Relaxed structures from a DFT study of interstitial C next to interstitial O in SiC (P63mc); 4H polytype, on the C site with 4 Si at 1.88 to 1.90 Å

They can include metastable forms, forms that only their symmetry keeps from distorting, and reference structures, such as a clean host or a free molecule. Many lattices were held, and may come from another functional. Learned potentials proposed many of the starting structures, and made any amorphous part.

A supercell with the defect (81 C, 1 O and 80 Si atoms), relaxed in r2SCAN:
162
Lattice="-6.1558 10.6622 0 7.6948 -2.6655 -10.0772 -12.3116 -5.3311 0" pbc="T T T"
Si -6.155 -5.327 -10.062
Si 3.069 0.017 -10.058
Si -7.676 2.649 -10.075
Si 1.534 2.679 -10.073
Si -3.076 5.342 -10.067
Si 4.6 -2.656 -10.049
Si -9.215 -0.004 -10.044
Si -10.756 2.673 -10.041
C -3.082 -5.398 -8.252
C -1.548 -2.77 -8.341
C -6.156 -5.331 -8.178
C -7.693 -2.672 -8.188
C -4.63 -2.666 -8.232
C 1.537 -2.669 -8.197
C 4.61 -2.659 -8.162
C -9.217 -0.019 -8.166
C -6.136 -0.019 -8.189
C -3.072 -0.006 -8.238
C -0.001 -0.007 -8.231
C 3.065 0.003 -8.171
C -7.683 2.634 -8.191
C -4.606 2.64 -8.195
C -10.772 2.651 -8.166
C -1.537 2.657 -8.182
C 1.534 2.657 -8.183
C -6.152 5.279 -8.234
C -3.087 5.321 -8.176
C -0.004 5.325 -8.182
Si -1.54 -0.963 -7.905
Si -3.138 -3.64 -7.703
Si 0.026 -3.618 -7.655
Si -4.626 -6.244 -7.562
Si -6.154 -3.557 -7.553
Si -4.591 -0.901 -7.56
Si 1.522 -0.893 -7.552
Si -9.23 1.76 -7.552
Si -6.143 1.756 -7.558
Si -3.068 1.764 -7.553
Si -0.007 1.768 -7.552
Si -7.694 4.409 -7.587
Si -4.613 4.415 -7.564
Si -1.542 4.439 -7.553
Si 1.537 4.438 -7.556
Si -0.008 7.099 -7.551
Si -7.679 -0.902 -7.549
Si 4.611 -0.885 -7.545
Si 3.077 1.779 -7.55
Si -3.083 7.102 -7.55
O -1.549 -1.437 -6.317
C -3.202 -3.748 -5.856
C -6.131 7.013 -5.756
C -7.698 -6.216 -5.655
C -9.227 -3.553 -5.658
C -6.129 -3.547 -5.663
C -10.767 -0.884 -5.663
C -7.673 -0.898 -5.659
C -4.56 -0.887 -5.654
C -12.327 1.761 -5.661
C -9.232 1.763 -5.663
C -6.146 1.759 -5.663
C -3.09 1.804 -5.655
C 0.009 1.796 -5.651
C -10.799 4.39 -5.671
C -7.696 4.406 -5.688
C -4.618 4.427 -5.67
C -1.546 4.444 -5.659
C -3.104 7.114 -5.656
C 1.511 -0.883 -5.647
Si -1.634 -2.974 -5.511
Si -9.262 5.246 -5.075
Si -6.154 5.283 -5.054
Si -9.229 -5.331 -5.032
Si -6.148 -5.33 -5.044
Si -10.759 -2.65 -5.041
Si -7.669 -2.676 -5.042
Si -4.543 -2.67 -5.031
C -1.524 -0.736 -5.011
Si -9.221 -0.008 -5.048
Si -6.133 -0.014 -5.034
Si -10.786 2.636 -5.047
Si -7.689 2.642 -5.049
Si -4.624 2.673 -5.033
Si -1.543 2.675 -5.028
Si -3.088 5.332 -5.04
Si -0.005 5.324 -5.043
Si -4.655 7.998 -5.035
Si -1.549 7.995 -5.041
Si -3.155 0.108 -4.871
Si 0.101 0.097 -4.877
C -1.937 -1.943 -4.168
C -10.763 -2.659 -3.156
C -7.676 -2.672 -3.162
C -12.311 0.002 -3.159
C -9.225 -0.002 -3.165
C -13.844 2.665 -3.158
C -10.764 2.667 -3.163
C -7.689 2.671 -3.163
C -12.295 5.328 -3.159
C -3.084 5.337 -3.152
C -9.218 5.357 -3.182
C -6.161 5.351 -3.167
C -9.222 -5.328 -3.146
C -4.605 -2.675 -3.141
C -6.144 0.004 -3.146
C -4.631 2.693 -3.143
C -1.535 2.68 -3.14
C -4.614 8.011 -3.146
C -3.129 0.11 -3.012
C 0.05 0.054 -3.021
C -7.617 8.099 -2.86
Si -9.217 -1.789 -2.556
Si -7.675 -4.45 -2.531
Si -10.73 -4.418 -2.472
Si -12.304 -1.772 -2.525
Si -6.138 -1.783 -2.524
Si -3.078 -1.728 -2.53
Si -13.852 0.89 -2.531
Si -10.769 0.889 -2.547
Si -7.687 0.89 -2.543
Si -4.649 0.941 -2.453
Si -1.54 0.925 -2.451
Si -15.376 3.552 -2.523
Si -12.306 3.554 -2.539
Si -9.223 3.57 -2.545
Si -6.159 3.581 -2.531
Si -3.082 3.564 -2.513
Si -10.76 6.229 -2.521
Si -4.621 6.231 -2.519
Si -7.68 6.268 -2.51
Si -6.081 8.93 -2.394
C -9.225 -1.819 -0.684
C -10.772 0.881 -0.661
C -7.695 0.888 -0.654
C -9.229 3.564 -0.65
C -10.744 -4.455 -0.604
C -12.306 -1.785 -0.633
C -6.157 -1.776 -0.628
C -13.854 0.885 -0.64
C -4.641 0.918 -0.579
C -1.533 0.894 -0.573
C -15.378 3.542 -0.624
C -12.311 3.55 -0.646
C -6.152 3.575 -0.636
C -3.079 3.554 -0.615
C -13.835 6.198 -0.64
C -10.763 6.222 -0.622
C -7.694 6.233 -0.616
C -4.617 6.224 -0.62
C -9.27 8.919 -0.58
C -6.115 8.9 -0.533
Si -9.232 -0.054 -0.113
Si -10.778 2.67 -0.058
Si -7.682 2.677 -0.053
Si -10.763 -2.693 -0.038
Si -7.687 -2.692 -0.039
Si -12.318 0 -0.036
Si -6.16 0.003 -0.006
Si -13.842 2.656 -0.006
Si -12.297 5.323 -0.009
Si -9.228 5.338 -0.002
Si -3.079 5.331 0
Si -7.711 8.024 -0.001
